Relaxed surfaces of LaIr3Ga2 (P6/mmm)

Miller indices refer to the conventional cell with roughly a = 5.7 Å, c = 3.9 Å. A slab's termination, or an adsorbate's site, needn't be the most stable one. Unless it was free, the lattice is the bulk crystal's, which may come from another functional.

A (20-21) slab (20 Ga, 30 Ir and 10 La atoms), relaxed in r2SCAN:
60
Lattice="9.5586 0 0 -3.3138 10.7572 0 0 0 25.9457" pbc="T T F"
La 0.103 0.021 8.247
Ga 3.193 3.866 8.38
Ga 1.571 9.383 8.384
Ir 0.934 3.015 8.941
Ir -0.825 8.826 8.925
Ir 6.356 0.597 9.036
Ga 7.958 2.636 8.971
Ga 6.364 7.677 8.996
Ir 3.855 8.424 9.038
Ir 5.456 2.982 9.097
Ir 4.466 5.962 9.067
La 1.327 6.29 9.831
La 3.281 1.007 9.994
Ga 6.344 4.919 10.372
Ga 4.533 10.219 10.637
Ir -0.17 1.449 10.926
Ir -0.902 4.079 10.935
Ir 3.818 4.165 10.921
Ir -2.66 9.44 10.936
Ir 2.159 9.449 10.893
Ir -1.787 6.878 10.952
Ga 1.486 3.362 11.307
Ga -0.232 8.804 11.294
La 6.333 2.003 11.905
La 4.577 7.255 11.874
Ga 1.453 0.441 12.62
Ga -0.195 5.832 12.639
Ir 1.399 7.762 12.883
Ir 2.198 5.094 12.973
Ir 6.978 5.094 12.973
Ir 0.541 10.473 12.973
Ir 5.321 10.473 12.973
Ir 2.998 2.426 13.063
Ga 4.592 4.356 13.307
Ga 2.944 9.746 13.326
La -1.937 8.185 14.041
La -0.181 2.933 14.072
Ga 2.911 6.826 14.638
Ga 4.628 1.384 14.652
Ir 7.057 0.748 15.01
Ir 6.184 3.31 14.994
Ir 0.579 6.022 15.025
Ir 5.299 6.109 15.011
Ir 4.567 8.739 15.02
Ir 2.237 0.739 15.052
Ga 6.108 10.726 15.309
Ga 7.611 5.269 15.574
La 1.115 9.181 15.951
La 3.07 3.898 16.115
Ir -1.06 7.206 16.848
Ir 0.541 1.763 16.908
Ir -0.069 4.226 16.879
Ir -1.96 9.591 16.909
Ir 5.221 1.362 17.02
Ga 7.591 2.511 16.95
Ir 3.463 7.173 17.004
Ga 5.998 7.552 16.975
Ga 2.825 0.805 17.561
Ga 1.203 6.322 17.566
La 4.293 10.167 17.698

A (20-21) slab (10 Ga, 15 Ir and 5 La atoms), relaxed in r2SCAN with the first 11 atoms held:
30
Lattice="5.628 0 0 2.814 9.135 0 0 0 25.2586" pbc="T T F"
Ir 1.407 0.333 10.912
Ir 4.221 0.333 10.912
Ir 2.814 4.901 10.912
Ga 2.814 2.4 11.255
La 5.628 6.534 11.942
Ga 5.628 1.533 12.629
Ir 1.407 3.601 12.973
Ir 4.221 3.601 12.973
Ir 2.814 8.168 12.973
Ga 2.814 5.668 13.316
La 2.814 0.667 14.003
La 5.627 0.181 8.229
Ga 2.814 4.197 8.38
Ir 2.806 1.757 8.879
Ir 4.321 6.17 9.034
Ir 6.937 6.171 9.033
Ga 5.628 8.318 9.071
La 5.628 3.46 10.017
Ga 2.815 7.385 10.616
Ga 5.628 4.781 14.649
Ir 5.628 2.311 14.983
Ir 4.277 6.912 14.968
Ir 6.983 6.909 14.974
Ga 2.814 8.812 15.608
La 2.815 4.178 16.192
Ir 1.562 1.171 16.817
Ir 4.067 1.172 16.817
Ga 5.628 8.029 16.905
Ir 5.631 5.42 16.958
Ga 5.629 3.016 17.529

A (11-21) slab (20 Ga, 30 Ir and 10 La atoms), relaxed in r2SCAN:
60
Lattice="6.8262 0 0 0.2679 13.6499 0 0 0 27.0126" pbc="T T F"
Ir 6.653 0.182 8.35
Ga 2.255 0.01 8.772
Ga 6.912 4.678 8.779
Ga 2.368 6.868 8.79
Ga 7.004 11.349 8.773
La 4.5 2.449 9.021
Ir 0.952 2.318 9.074
Ir 4.699 5.732 9.104
Ir 1.317 9.066 9.119
La 4.487 9.281 9.109
Ir 4.801 12.696 9.102
Ir 2.276 4.697 9.989
Ir 2.377 11.454 10.083
La 6.787 0.06 11.232
Ir 3.275 0.174 11.188
Ga 2.188 2.455 11.217
Ir 6.725 3.552 11.195
La 6.858 6.908 11.163
Ir 3.361 6.971 11.23
Ir 6.861 10.397 11.207
Ga 4.472 4.709 11.295
Ga 2.274 9.252 11.345
Ga 4.615 11.537 11.277
Ir 4.48 2.398 12.269
Ir 4.597 9.229 12.302
Ga 4.368 0.194 13.504
Ir 2.125 1.369 13.484
Ga 6.681 2.46 13.504
La 2.186 4.732 13.506
Ir 5.599 4.732 13.506
Ga 4.518 7.004 13.509
Ir 2.248 8.095 13.528
Ga 6.831 9.271 13.509
La 2.32 11.557 13.506
Ir 5.733 11.557 13.506
Ir 6.602 0.235 14.711
Ir 6.718 7.066 14.744
Ga 2.099 0.213 15.668
Ga 6.726 4.755 15.718
Ga 6.851 11.577 15.736
Ir 1.011 2.494 15.782
La 4.34 2.556 15.85
Ir 4.473 5.912 15.817
Ga 2.184 7.009 15.796
Ir 1.097 9.291 15.824
La 4.411 9.404 15.78
Ir 4.605 12.717 15.806
Ir 2.263 11.661 16.93
Ir 2.096 4.767 17.024
La 6.711 0.183 17.903
Ir 3.055 0.398 17.894
Ir 6.499 3.732 17.909
Ir 3.42 7.146 17.939
Ir 6.666 10.418 17.911
La 6.699 7.015 17.991
Ga 2.004 2.596 18.223
Ga 4.286 4.786 18.234
Ga 2.117 9.454 18.241
Ga 4.463 11.765 18.24
Ir 4.546 9.282 18.662

A (10-11) slab (20 Ga, 30 Ir and 10 La atoms), relaxed in r2SCAN:
60
Lattice="5.628 0 0 0 12.4385 0 0 0 30.7772" pbc="T T F"
Ir 2.814 1.253 8.099
Ga 0 10.217 8.162
Ga 2.814 3.685 8.28
La 0 2.23 9.218
Ir 1.488 11.717 9.404
Ir 4.14 11.717 9.404
Ir 1.277 5.254 9.509
Ir 4.351 5.254 9.509
La 2.814 8.906 9.474
Ga 0 7.317 10.177
Ga 2.814 1.16 10.467
Ir 0 9.763 10.729
Ir 2.814 3.588 10.946
Ga 2.814 6.113 11.275
Ga 0 12.251 11.374
La 0 4.781 12.328
Ir 1.415 7.948 12.266
Ir 4.213 7.948 12.266
Ir 1.362 1.713 12.393
Ir 4.266 1.713 12.393
La 2.814 11.125 12.48
Ga 0 9.755 13.317
Ga 2.814 3.521 13.406
Ir 2.814 6.016 13.834
Ir 0 12.202 13.915
Ga 2.814 8.482 14.317
Ga 0 2.234 14.435
La 0 7.166 15.304
Ir 1.407 4.089 15.389
Ir 4.221 4.089 15.389
Ir 1.407 10.308 15.389
Ir 4.221 10.308 15.389
La 2.814 1.011 15.473
Ga 2.814 5.943 16.342
Ga 0 12.134 16.46
Ir 0 2.162 16.943
Ir 2.814 8.414 16.862
Ga 0 4.656 17.372
Ga 2.814 10.861 17.46
La 0 9.491 18.298
La 2.814 3.396 18.449
Ir 1.452 6.464 18.384
Ir 4.176 6.464 18.384
Ir 1.399 0.23 18.511
Ir 4.229 0.23 18.511
Ga 2.814 8.365 19.404
Ga 0 2.065 19.502
Ir 0 4.59 19.831
Ir 2.814 10.853 20.049
Ga 0 7.018 20.31
Ga 2.814 0.86 20.6
Ir 1.537 2.923 21.269
Ir 4.091 2.923 21.269
La 0 11.71 21.303
Ir 1.326 8.899 21.373
Ir 4.302 8.899 21.373
La 2.814 5.947 21.56
Ga 0 4.493 22.498
Ga 2.814 10.399 22.615
Ir 0 6.925 22.678

A (10-10) slab (12 Ga, 18 Ir and 6 La atoms), relaxed in r2SCAN:
36
Lattice="5.628 0 0 0 7.726 0 0 0 30.2621" pbc="T T F"
Ir 2.814 5.905 7.894
La 0 6.212 7.922
Ga 2.814 0.164 9.334
Ga 2.814 3.885 9.336
Ir 1.512 2.011 10.419
Ir 4.116 2.011 10.419
Ir 1.481 5.88 10.408
Ir 4.147 5.88 10.408
Ga 0 3.938 10.883
Ga 0 0.095 10.954
La 2.814 0.086 12.723
Ir 0 2.031 12.669
La 2.814 3.955 12.726
Ir 0 5.876 12.698
Ga 0 0.088 14.293
Ga 0 3.955 14.304
Ir 1.418 2.021 15.1
Ir 4.21 2.021 15.1
Ir 1.396 5.884 15.162
Ir 4.232 5.884 15.162
Ga 2.814 0.092 15.958
Ga 2.814 3.951 15.969
La 0 0.092 17.536
La 0 3.949 17.539
Ir 2.814 2.013 17.564
Ir 2.814 5.894 17.593
Ga 2.814 3.958 19.308
Ga 2.814 0.075 19.379
Ir 1.302 5.874 19.843
Ir 4.326 5.874 19.843
Ir 1.333 2.017 19.854
Ir 4.295 2.017 19.854
Ga 0 0.022 20.926
Ga 0 4.027 20.928
La 2.814 2.349 22.34
Ir 0 2.042 22.368

A (30-31) slab (28 Ga, 42 Ir and 14 La atoms), relaxed in r2SCAN:
84
Lattice="11.2561 0 0 2.814 12.5723 0 0 0 26.1233" pbc="T T F"
Ir 2.798 1.925 8.022
Ga 2.899 7.705 8.441
Ga 8.374 7.783 8.406
Ga 5.62 11.984 8.401
La 11.565 3.011 8.565
Ga 11.274 11.88 8.615
Ir 4.36 9.743 8.815
Ir 9.993 9.694 8.816
Ir 12.545 9.66 8.805
Ir 6.905 9.79 8.82
La 5.444 3.646 8.869
Ir 2.924 5.386 9.329
Ir 8.312 5.504 9.352
Ga 2.788 11.406 9.771
Ga 8.491 11.448 9.754
Ga 8.465 3.009 9.915
Ir 9.781 0.87 10.111
La 11.234 7.11 10.083
Ir 1.477 0.79 10.18
Ir 4.203 0.843 10.16
Ir 7.144 0.872 10.18
Ga 2.824 2.963 10.215
La 5.654 7.267 10.183
Ir 2.767 8.885 10.826
Ir 8.473 8.897 10.827
Ir 1.388 4.43 11.541
Ir 9.827 4.411 11.491
La 5.644 10.726 11.516
Ga 11.249 2.325 11.609
Ir 7.068 4.353 11.593
Ga 2.833 6.498 11.551
Ga 8.423 6.515 11.587
La 11.245 10.647 11.583
Ga 5.64 2.288 11.66
Ir 4.22 4.388 11.667
Ir 2.786 12.435 12.241
Ir 8.461 12.419 12.277
Ir 12.65 7.941 13.025
Ga 2.788 10.049 13.025
La 2.814 1.671 13.062
La 8.442 1.671 13.062
Ga 5.654 5.866 13.098
Ga 11.239 5.862 13.069
Ir 4.221 7.957 13.062
Ir 7.048 7.974 13.098
Ir 9.849 7.957 13.062
Ga 8.459 10.053 13.054
Ir 11.237 3.496 13.846
Ir 5.656 3.48 13.882
Ga 5.635 1.017 14.514
Ga 11.244 1.055 14.464
La 8.453 5.268 14.54
Ga 11.275 9.4 14.536
Ir 4.222 11.527 14.457
Ir 12.63 11.562 14.531
La 2.798 5.189 14.607
Ga 5.609 9.417 14.572
Ir 7.055 11.485 14.582
Ir 9.872 11.504 14.632
Ir 5.675 7.03 15.297
Ir 11.225 7.018 15.296
Ga 2.804 0.38 15.909
Ir 9.74 2.471 15.944
Ir 4.151 2.552 15.943
La 2.788 8.648 15.94
Ir 1.425 2.5 15.963
Ir 7.103 2.473 16.012
La 8.464 8.805 16.04
Ga 8.419 0.333 16.208
Ga 5.654 4.509 16.352
Ga 11.207 4.467 16.37
Ir 11.386 10.411 16.771
Ir 5.518 10.529 16.795
Ir 1.537 6.125 17.303
Ir 4.082 6.172 17.308
Ir 9.705 6.221 17.308
Ir 7.153 6.255 17.319
La 2.998 12.269 17.254
Ga 8.424 4.035 17.508
La 5.319 0.331 17.558
Ga 2.822 3.931 17.722
Ga 11.324 8.132 17.717
Ga 5.544 8.21 17.682
Ir 2.83 1.417 18.101

A (21-31) slab (28 Ga, 42 Ir and 14 La atoms), relaxed in r2SCAN:
84
Lattice="9.5586 0 0 -2.9311 13.3341 0 0 0 27.2797" pbc="T T F"
Ga 5.009 13.05 8
Ga 6.536 6.517 8.108
Ir 6.15 10.843 8.159
Ir 5.693 0.265 8.806
La 4.5 3.692 8.847
Ir 4.237 6.942 8.757
La 3.338 10.332 8.812
Ir 0.664 0.241 8.927
Ga 3.174 0.706 8.953
Ir -0.748 6.955 8.95
Ga 1.749 7.408 8.952
Ga -1.281 11.328 9.419
Ga 0.096 4.678 9.532
Ir 1.524 2.562 9.604
Ir 0.082 9.25 9.65
Ir 2.43 5.342 10.295
Ir 7.238 5.375 10.3
Ir 0.956 12.027 10.315
La 7.88 1.96 10.353
La 6.45 8.772 10.361
Ir 5.699 12.075 10.425
Ga 4.831 5.984 10.912
Ga 3.326 12.63 10.988
Ir 4.592 1.217 11.145
Ir 3.156 7.888 11.143
Ga 3.054 3.175 11.479
Ga 1.64 9.876 11.458
La 1.505 0.357 11.921
Ir 5.489 3.747 11.862
Ir 0.681 3.799 11.902
Ir 4.047 10.421 11.95
Ir -0.768 10.509 11.944
La 0.074 7.057 11.964
Ga 7.852 4.334 12.501
Ga 6.41 11.054 12.571
Ir 6.379 6.336 12.789
Ir 4.902 13.05 12.86
Ga 6.232 1.648 13.117
Ga 4.779 8.284 13.104
Ir 3.855 2.241 13.64
Ir 8.634 2.241 13.64
La 3.142 5.563 13.618
Ir 2.39 8.908 13.64
Ir 7.169 8.908 13.64
La 1.637 12.253 13.661
Ga 1.479 2.834 14.163
Ga 0 9.532 14.176
Ir -0.123 4.766 14.419
Ir -1.599 11.48 14.491
Ga 7.928 6.762 14.708
Ga 9.417 0.148 14.779
Ir 5.547 7.307 15.336
Ir 0.732 7.395 15.33
La 4.705 10.759 15.316
Ir 2.221 0.735 15.417
Ir 7.03 0.683 15.377
La 6.205 4.125 15.359
Ga 4.657 1.307 15.8
Ga 3.14 7.94 15.821
Ir 3.118 3.264 16.134
Ir 1.623 9.928 16.136
Ga 1.453 5.186 16.291
Ga -0.052 11.832 16.367
La -0.17 2.521 16.927
Ir -0.919 5.741 16.855
La -1.671 9.044 16.919
Ir 3.823 5.789 16.965
Ir -2.459 12.441 16.98
Ir 2.349 12.474 16.985
Ir 4.697 8.565 17.63
Ir 6.186 1.92 17.676
Ga 4.684 13.138 17.747
Ga 6.06 6.487 17.86
Ga 4.536 3.776 18.327
Ga 3.03 10.408 18.328
Ir 5.528 10.861 18.329
La 3.21 0.789 18.433
Ir 7.047 4.241 18.353
Ir 2.017 4.217 18.473
La 1.441 7.484 18.468
Ir 0.542 10.873 18.522
Ir -1.37 6.973 19.12
Ga -1.757 11.299 19.172
Ga -0.229 4.766 19.28
